Relaxed crystal structures

NaAg2O4 (I41/a), relaxed in r2SCAN:
{"group": "I4_1/a", "origin": 2, "cell": {"a": 6.164, "c": 9.848}, "sites": [["Na", "4b", 0, 0.25, 0.625], ["Ag", "8c", 0, 0, 0], ["O", "16f", 0.1239, -0.0242, 0.1845]]}

Ag2Pd2O7 (Fd-3m), relaxed in r2SCAN:
{"group": "Fd-3m", "origin": 2, "cell": {"a": 9.98}, "sites": [["Pd", "16c", 0, 0, 0], ["Ag", "16d", 0.5, 0.5, 0.5], ["O", "48f", 0.3352, 0.125, 0.125], ["O", "8b", 0.375, 0.375, 0.375]]}

Ag2As2O7 (Fd-3m), relaxed in r2SCAN:
{"group": "Fd-3m", "origin": 2, "cell": {"a": 9.724}, "sites": [["As", "16c", 0, 0, 0], ["Ag", "16d", 0.5, 0.5, 0.5], ["O", "48f", 0.3195, 0.125, 0.125], ["O", "8b", 0.375, 0.375, 0.375]]}

Ag2Co2O7 (Fd-3m), relaxed in r2SCAN:
{"group": "Fd-3m", "origin": 2, "cell": {"a": 9.61}, "sites": [["Co", "16c", 0, 0, 0], ["Ag", "16d", 0.5, 0.5, 0.5], ["O", "48f", 0.3222, 0.125, 0.125], ["O", "8b", 0.375, 0.375, 0.375]]}

Ag2Pd2O7 (Fd-3m), relaxed in PBEsol:
{"group": "Fd-3m", "origin": 2, "cell": {"a": 9.927}, "sites": [["Pd", "16c", 0, 0, 0], ["Ag", "16d", 0.5, 0.5, 0.5], ["O", "48f", 0.3367, 0.125, 0.125], ["O", "8b", 0.375, 0.375, 0.375]]}

Ag2Pd2O7 (Imma), relaxed in r2SCAN:
{"group": "Imma", "cell": {"a": 7.038, "b": 10.059, "c": 7.012}, "sites": [["Ag", "4a", 0, 0, 0], ["Ag", "4d", 0.25, 0.25, 0.75], ["Pd", "4b", 0, 0, 0.5], ["Pd", "4c", 0.25, 0.25, 0.25], ["O", "4e", 0, 0.25, 0.1435], ["O", "8h", 0, 0.399, 0.7503], ["O", "16j", 0.2176, 0.382, 0.4527]]}

Ag2Pd2O7 (Pmmm), relaxed in r2SCAN:
{"group": "Pmmm", "cell": {"a": 9.662, "b": 10.308, "c": 3.065}, "sites": [["Ag", "1c", 0, 0, 0.5], ["Ag", "1g", 0, 0.5, 0.5], ["Ag", "2p", 0.5, 0.1923, 0.5], ["Pd", "4y", 0.1836, 0.2548, 0], ["O", "4z", 0.1485, 0.1344, 0.5], ["O", "4z", 0.2305, 0.367, 0.5], ["O", "2m", 0, 0.3453, 0], ["O", "4y", 0.3679, 0.1718, 0]]}
